Relaxed surfaces of AgLiNa2Te4Ba4F4 (P222)

Miller indices refer to the conventional cell with roughly a = 6.5 Å, b = 6.5 Å, c = 9.8 Å. A slab's termination, or an adsorbate's site, needn't be the most stable one. Unless it was free, the lattice is the bulk crystal's, which may come from another functional.

A (112) slab (4 Ag, 16 Ba, 16 F, 4 Li, 8 Na and 16 Te atoms), relaxed in r2SCAN+rVV10 with the first 32 atoms held:
64
Lattice="9.1594 0 0 0.0474 13.4244 0 0 0 27.5184" pbc="T T F"
Na 0.024 3.125 11.248
Ag 4.603 3.125 11.248
F 0.047 9.837 11.248
F 4.627 9.837 11.248
Te 4.671 0.246 11.621
Te 9.092 0.173 11.699
Ba 0.034 7.288 11.989
Ba 4.616 7.276 12.002
Ba 2.328 10.83 12.174
Ba 6.926 10.829 12.175
Te 2.367 4.531 12.453
Te 6.84 4.424 12.568
Na 2.302 1.562 12.922
Li 6.881 1.562 12.922
F 2.325 8.274 12.922
F 6.905 8.274 12.922
Ag 0 0 14.596
Na 4.58 0 14.596
F 0.024 6.712 14.596
F 4.603 6.712 14.596
Te 0.115 10.546 14.969
Te 4.536 10.473 15.047
Ba 4.59 4.163 15.337
Ba 9.172 4.151 15.35
Ba 2.323 7.704 15.524
Ba 6.884 7.706 15.522
Te 6.923 1.407 15.801
Te 2.236 1.299 15.916
F 2.302 5.15 16.27
F 6.881 5.15 16.27
Li 2.325 11.862 16.27
Na 6.905 11.862 16.27
Na 4.579 6.145 7.56
F 0.053 12.814 8.035
F 4.64 12.797 7.991
Te 0.122 3.37 8.269
Te 4.502 3.234 8.381
Ag 0.111 6.127 8.509
Ba 2.307 0.57 8.837
Ba 6.868 0.586 8.819
Ba 0.058 10.356 8.757
Ba 4.641 10.399 8.781
Te 2.376 7.651 9.045
Te 6.926 7.684 8.957
Li 2.37 4.591 9.495
Na 6.833 4.651 9.486
F 2.345 11.384 9.515
F 6.931 11.385 9.5
Ag 4.599 10.402 17.934
F 4.577 3.597 17.998
F 9.164 3.607 18.009
Na 0.046 10.31 18.049
Te 4.617 7.358 18.469
Te 9.118 7.32 18.589
Ba 4.578 0.975 18.721
Ba 9.152 0.991 18.68
Ba 2.29 4.612 18.744
Ba 6.87 4.609 18.746
Te 2.38 11.766 19.091
Te 6.808 11.604 19.281
Li 6.772 8.833 19.353
F 2.28 2.207 19.528
F 6.875 2.175 19.505
Na 2.395 8.865 19.865

A (102) slab (3 Ag, 12 Ba, 12 F, 3 Li, 6 Na and 12 Te atoms), relaxed in r2SCAN+rVV10 with the first 16 atoms held:
48
Lattice="6.4934 0 0 0 16.2247 0 0 0 26.5621" pbc="T T F"
Te 1.53 2.42 11.808
Ba 1.618 10.214 12.184
Ag 0 0 12.293
Na 3.247 0 12.293
F 0 8.112 12.293
F 3.247 8.112 12.293
Ba 1.618 6.011 12.402
Te 1.53 13.805 12.779
Te 4.964 4.963 13.74
Ba 4.876 12.797 14.147
Li 0 2.572 14.247
Na 3.247 2.572 14.247
F 0 10.684 14.247
F 3.247 10.684 14.247
Ba 4.876 8.571 14.347
Te 4.964 0.181 14.754
Te 1.366 13.437 7.852
Na 3.377 11.109 7.953
F 0.119 3.013 8.42
F 3.089 2.997 8.45
Ba 1.613 5.019 8.454
Ba 1.583 0.834 8.701
Te 1.631 8.548 8.746
Ag 0.437 11.087 8.905
Te 4.937 16.056 9.866
F 6.4 5.536 10.242
Na 3.196 13.609 10.17
Li 6.434 13.664 10.24
F 3.321 5.534 10.26
Ba 4.882 7.742 10.283
Ba 4.864 3.307 10.402
Te 4.882 11.219 10.84
Te 1.588 7.583 15.765
Ba 1.628 15.468 16.135
Ag 6.448 5.112 16.223
Ba 1.624 11.067 16.244
F 0.087 13.252 16.297
F 3.178 13.255 16.286
Na 3.25 5.157 16.405
Te 1.54 2.692 16.636
Li 6.19 7.659 17.781
Te 4.902 10.192 17.776
Ba 4.911 1.75 17.887
Ba 4.88 13.76 18.099
F 3.408 15.787 18.087
F 6.374 15.763 18.132
Na 3.215 7.698 18.567
Te 5.148 5.347 18.705

A (101) slab (2 Ag, 8 Ba, 8 F, 2 Li, 4 Na and 8 Te atoms), relaxed in r2SCAN+rVV10 with the first 16 atoms held:
32
Lattice="6.4934 0 0 0 11.7496 0 0 0 25.0987" pbc="T T F"
Ba 4.876 3.849 10.586
Te 1.53 9.306 10.848
Ag 0 0 11.194
Na 3.247 0 11.194
F 0 5.875 11.194
F 3.247 5.875 11.194
Te 1.53 2.443 11.541
Ba 4.876 7.901 11.803
Ba 1.618 5.632 13.296
Te 4.964 11.102 13.576
Li 0 1.776 13.892
Na 3.247 1.776 13.892
F 0 7.651 13.892
F 3.247 7.651 13.892
Te 4.964 4.199 14.209
Ba 1.618 9.669 14.489
Ba 1.601 2.127 8.216
Te 4.939 7.488 8.192
Na 3.172 9.784 8.219
Te 4.945 0.524 8.71
F 0.164 4.035 8.662
F 3.069 4.019 8.69
Li 6.125 9.756 8.905
Ba 1.624 6.134 9.122
Ba 4.889 7.352 15.959
Ag 0.468 3.732 16.116
Te 1.58 1.187 16.387
F 3.435 9.473 16.392
F 6.341 9.453 16.429
Na 3.393 3.725 16.893
Ba 4.906 11.353 16.922
Te 1.592 6.068 16.98

A (111) slab (3 Ag, 12 Ba, 12 F, 3 Li, 6 Na and 12 Te atoms), relaxed in r2SCAN+rVV10 with the first 16 atoms held:
48
Lattice="9.1594 0 0 -4.556 10.8303 0 0 0 27.3328" pbc="T T F"
Ba 0.034 6.125 12.05
Ba 4.616 6.117 12.066
Na 0.024 1.937 12.632
Ag 4.603 1.937 12.632
F -2.254 7.352 12.632
F 2.325 7.352 12.632
Te 2.367 3.647 13.343
Te 6.84 3.58 13.486
Te 0.115 10.144 13.877
Te 4.536 10.099 13.973
Na 2.302 0.968 14.707
Li 6.881 0.968 14.707
F 0.024 6.383 14.707
F 4.603 6.383 14.707
Ba -2.275 7.614 15.281
Ba 2.323 7.613 15.283
Na 4.588 3.685 8.184
Ba 0.055 8.062 8.231
Ba 4.642 8.188 8.242
F -2.217 9.061 8.621
F 2.331 9.076 8.591
Ag 0.105 3.923 9.043
Te -2.237 5.531 8.987
Te 2.376 5.527 9.119
Te 0.118 1.229 9.678
Te 4.51 1.162 9.819
Li 2.375 2.795 10.481
Na 6.836 2.846 10.48
F 0.045 8.327 10.679
F 4.627 8.378 10.691
Ba -2.227 9.689 11.232
Ba 2.314 9.697 11.202
Ba 0.022 4.033 16.129
Ba 4.581 4.042 16.112
F 2.299 5.383 16.65
F 6.884 5.399 16.638
Ag -0.012 0.114 16.755
Na 4.605 0.043 16.887
Te 6.929 1.759 17.495
Te 2.216 1.664 17.692
Te 4.623 8.229 18.208
Te -0.052 8.234 18.382
Li -2.382 9.885 18.598
F 0.014 4.683 18.722
F 4.569 4.669 18.724
Ba -2.285 5.601 19.086
Ba 2.288 5.628 19.094
Na 2.385 10.042 19.059

A (201) slab (8 Ag, 32 Ba, 32 F, 8 Li, 16 Na and 32 Te atoms), relaxed in r2SCAN+rVV10:
128
Lattice="12.9868 0 0 0 20.6645 0 0 0 28.0722" pbc="T T F"
F 3.473 3.749 8.218
F 12.774 3.786 8.175
F 3.307 13.89 8.227
F 12.84 13.933 8.198
Te 8.116 6.704 8.455
Te 1.615 7.066 8.497
Te 5.051 17.182 8.55
Te 11.262 17.226 8.555
Na 9.845 9.194 8.948
Ba 1.586 15.525 8.921
Na 3.286 19.534 8.924
Na 3.31 9.445 9.026
Na 9.627 19.634 8.99
Ba 4.766 5.568 9.085
Ba 11.518 5.595 9.09
Ba 8.141 15.914 9.249
Ba 1.601 3.089 9.657
Ag 6.998 8.932 9.749
Li 12.549 19.349 9.671
Li 6.174 19.321 9.758
Ag 0.441 9.06 9.943
Te 8.016 11.553 10.02
Ba 11.451 13.245 9.976
Ba 4.798 13.319 9.972
Te 5.103 1.167 10.116
Ba 8.136 2.949 10.115
Te 11.373 1.2 10.181
Te 1.517 11.555 10.432
F 6.444 4.629 11.031
F 9.811 4.631 11.045
F 3.266 4.69 11.08
F 12.982 4.712 11.078
F 6.569 14.948 11.096
F 9.684 14.906 11.096
F 0.02 14.963 11.107
F 3.186 14.968 11.117
Te 1.552 18.49 11.319
Te 4.95 8.177 11.491
Te 8.063 18.477 11.497
Te 11.34 8.174 11.553
Ba 8.123 6.449 12.105
Ba 1.632 6.476 12.095
Ba 4.844 16.785 12.092
Ba 11.374 16.79 12.082
Na 3.275 0.067 12.281
Na 9.792 0.023 12.407
Ag 12.963 0.033 12.361
Ag 6.427 0.073 12.415
Na 9.604 10.418 12.364
Na 3.213 10.343 12.481
Li 6.463 10.347 12.485
Li 12.948 10.367 12.545
Ba 4.835 3.81 12.958
Ba 11.42 3.824 12.963
Ba 1.6 14.147 13.021
Ba 8.111 14.123 13.074
Te 1.53 2.21 13.479
Te 8.032 2.262 13.466
Te 4.982 12.541 13.491
Te 11.405 12.529 13.539
F 6.462 5.65 14.017
F 3.288 5.689 14.041
F 9.781 5.653 14.031
F 0.027 16.02 14.038
F 3.205 16.012 14.043
F 6.52 15.987 14.034
F 9.698 15.994 14.029
F 12.955 5.692 14.055
Te 4.912 19.478 14.534
Te 1.538 9.08 14.606
Te 8.023 9.132 14.594
Te 11.475 19.465 14.582
Ba 1.618 17.883 14.998
Ba 4.927 7.518 15.109
Ba 11.328 7.532 15.114
Ba 8.093 17.859 15.051
Li 6.455 0.975 15.527
Na 9.707 0.999 15.592
Li 12.956 0.995 15.587
Na 3.111 0.924 15.709
Na 3.298 11.319 15.665
Ag 6.469 11.309 15.711
Ag 12.92 11.269 15.657
Na 9.769 11.275 15.791
Ba 1.63 4.893 15.968
Ba 8.126 4.866 15.978
Ba 4.88 15.216 15.99
Ba 11.338 15.222 15.98
Te 4.847 3.168 16.52
Te 11.443 3.165 16.581
Te 1.57 13.53 16.575
Te 8.046 13.517 16.753
F 6.489 6.63 16.995
F 3.317 6.711 17.028
F 9.76 6.652 16.993
F 12.938 6.713 17.041
F 6.513 17.043 16.965
F 9.679 17.038 16.956
F 0.076 17.059 16.976
F 3.19 17.101 16.976
Te 8.01 20.451 17.64
Te 4.88 10.142 17.891
Ba 1.642 8.393 17.957
Te 11.596 10.175 17.956
Ag 6.934 2.282 18.129
Ba 11.291 18.688 18.101
Ba 4.957 18.761 18.097
Te 1.522 20.453 18.053
Ag 0.505 2.41 18.323
Li 12.667 12.685 18.314
Ba 8.094 8.253 18.415
Li 6.055 12.657 18.401
Ba 1.647 16.092 18.823
Na 9.803 1.897 19.046
Ba 5.025 5.747 18.983
Ba 11.259 5.774 18.987
Na 3.351 2.147 19.124
Na 3.134 12.373 19.082
Na 9.779 12.472 19.148
Ba 8.08 16.482 19.151
Te 4.769 14.78 19.517
Te 11.545 14.825 19.522
Te 8.108 4.276 19.576
Te 1.623 4.638 19.617
F 9.801 18.116 19.845
F 6.281 7.556 19.897
F 9.966 7.593 19.854
F 6.347 18.074 19.874

A (100) slab (4 Ag, 16 Ba, 16 F, 4 Li, 8 Na and 16 Te atoms), relaxed in r2SCAN+rVV10:
64
Lattice="9.8144 0 0 0 12.9868 0 0 0 28.7197" pbc="T T F"
Na 9.791 9.356 7.6
F 4.876 0.142 8.194
F 4.892 9.627 8.191
Ag 9.673 12.938 8.848
Te 1.839 11.263 9.121
Te 2.403 4.951 9.289
Te 7.926 7.949 9.428
Ba 6.078 11.383 9.432
Te 7.821 1.674 9.512
Ba 3.523 1.519 9.577
Ba 3.665 8.174 9.643
Ba 6.258 4.881 9.721
Na 0.207 3.37 10.652
Li 0.126 6.546 10.866
Na 9.734 9.821 10.972
F 4.97 3.19 11.2
F 4.817 12.945 11.241
F 5.019 6.533 11.25
F 4.892 9.786 11.275
Li 9.526 0.235 11.464
Te 8.111 4.947 12.607
Te 1.788 1.525 12.683
Ba 3.512 4.89 12.722
Te 1.799 8.074 12.669
Ba 6.253 1.58 12.814
Ba 6.389 8.153 12.779
Ba 3.489 11.355 12.838
Te 7.952 11.452 12.784
Na 9.811 3.243 14.311
F 4.892 3.256 14.333
Ag 0.017 6.504 14.295
F 4.965 6.488 14.306
Ag 9.798 0.01 14.425
Na 0.003 9.736 14.408
F 4.922 9.75 14.387
F 4.849 12.982 14.413
Ba 3.425 1.66 15.941
Ba 6.325 4.862 15.882
Te 1.863 4.958 15.936
Ba 3.562 8.073 15.906
Te 8.026 8.018 16.036
Ba 6.302 11.384 15.997
Te 8.016 1.581 16.051
Te 1.703 11.44 16.112
Li 0.288 6.728 17.256
F 4.922 3.293 17.445
F 4.796 0.039 17.47
F 4.997 6.452 17.479
F 4.844 9.683 17.52
Na 0.08 3.328 17.748
Li 9.688 0.052 17.853
Na 9.607 9.863 18.068
Ba 3.556 11.375 18.998
Ba 6.149 1.681 19.077
Ba 6.291 8.013 19.143
Te 1.994 8.167 19.208
Te 1.889 1.456 19.292
Ba 3.736 4.889 19.288
Te 7.412 11.445 19.431
Te 7.975 4.77 19.599
Ag 0.141 6.445 19.872
F 4.922 3.133 20.528
F 4.938 6.635 20.526
Na 0.023 2.863 21.12

A (110) slab (6 Ag, 24 Ba, 24 F, 6 Li, 12 Na and 24 Te atoms), relaxed in r2SCAN+rVV10:
96
Lattice="9.1594 0 0 0 19.6288 0 0 0 29.5412" pbc="T T F"
Te 6.935 2.667 8.007
Te 6.888 11.898 7.979
F 0.051 14.911 8.107
F 4.43 14.877 8.107
Ba 6.809 15.844 8.094
Ba 2.26 16.16 8.206
Na 6.917 6.1 8.603
Ag 5.344 9.873 8.68
Li 6.951 0.464 9.673
Na 2.157 9.513 9.651
Te 4.518 7.681 9.894
Te 4.642 17.983 9.888
Na 2.189 0.16 9.964
Li 7.503 10.054 10.109
Te 9.031 17.929 10.064
F 2.284 14.678 10.219
Te 9.032 7.836 10.257
Ba 4.638 13.359 10.293
Ba 9.089 13.42 10.315
Ba 4.673 3.75 10.37
Ba 9.079 3.76 10.43
F 6.838 14.81 10.359
F 2.3 4.707 10.467
F 6.851 5.062 10.608
Na 4.63 9.701 12.159
Na 4.604 0.078 12.314
Te 2.245 11.555 12.276
Ag 9.109 0.026 12.401
Ag 0.044 9.685 12.425
Te 6.953 11.642 12.408
Te 2.215 1.852 12.534
Te 6.923 1.915 12.465
Ba 2.244 6.32 12.509
F 4.577 14.836 12.453
F 9.137 14.852 12.479
Ba 2.267 16.216 12.484
Ba 6.861 16.318 12.494
F 4.588 5.032 12.664
F 9.118 5.016 12.734
Ba 6.876 6.47 12.679
F 6.861 14.796 14.636
Li 2.29 9.897 14.745
Ba 4.586 13.372 14.683
Ba 9.144 13.399 14.705
F 2.284 14.737 14.663
Te 0.09 17.92 14.728
Te 4.454 17.906 14.712
Li 2.266 0.083 14.796
Na 6.854 0.078 14.767
Ba 4.571 3.584 14.836
Te 0.102 8.091 14.829
Te 4.466 8.106 14.813
Na 6.861 9.892 14.775
Ba 9.129 3.558 14.858
F 2.272 4.922 14.878
F 6.854 4.982 14.906
F 4.597 14.831 16.807
F 9.127 14.846 16.877
Ba 6.839 16.285 16.863
Ba 6.854 6.503 17.047
Te 2.341 11.667 17.007
Ba 2.312 16.135 17.033
Te 6.763 1.828 17.133
F 4.578 5.038 17.062
F 9.138 5.021 17.088
Ba 2.289 6.401 17.057
Ag 4.606 9.84 17.14
Te 6.792 11.729 17.076
Ag 4.512 19.499 17.116
Na 9.112 9.892 17.227
Te 2.311 1.741 17.265
Na 9.085 19.516 17.383
F 6.864 14.876 18.933
Ba 4.637 13.574 19.111
F 2.256 14.522 19.074
Ba 9.078 3.545 19.249
Ba 4.626 3.606 19.226
F 6.877 4.996 19.182
Ba 9.042 13.565 19.171
F 2.272 4.863 19.323
Te 4.684 17.65 19.284
Li 6.212 0.24 19.432
Te 4.684 8.115 19.477
Na 2.367 9.975 19.577
Te 0.038 17.496 19.647
Te 9.074 8.168 19.654
Li 6.764 10.279 19.869
Na 2.399 19.328 19.89
Ag 8.371 0.059 20.861
Na 6.798 15.915 20.938
Ba 2.295 6.346 21.335
F 0.126 5.063 21.434
F 4.505 5.096 21.434
Ba 6.906 6.029 21.447
Te 6.78 12.482 21.534
Te 6.828 2.083 21.562
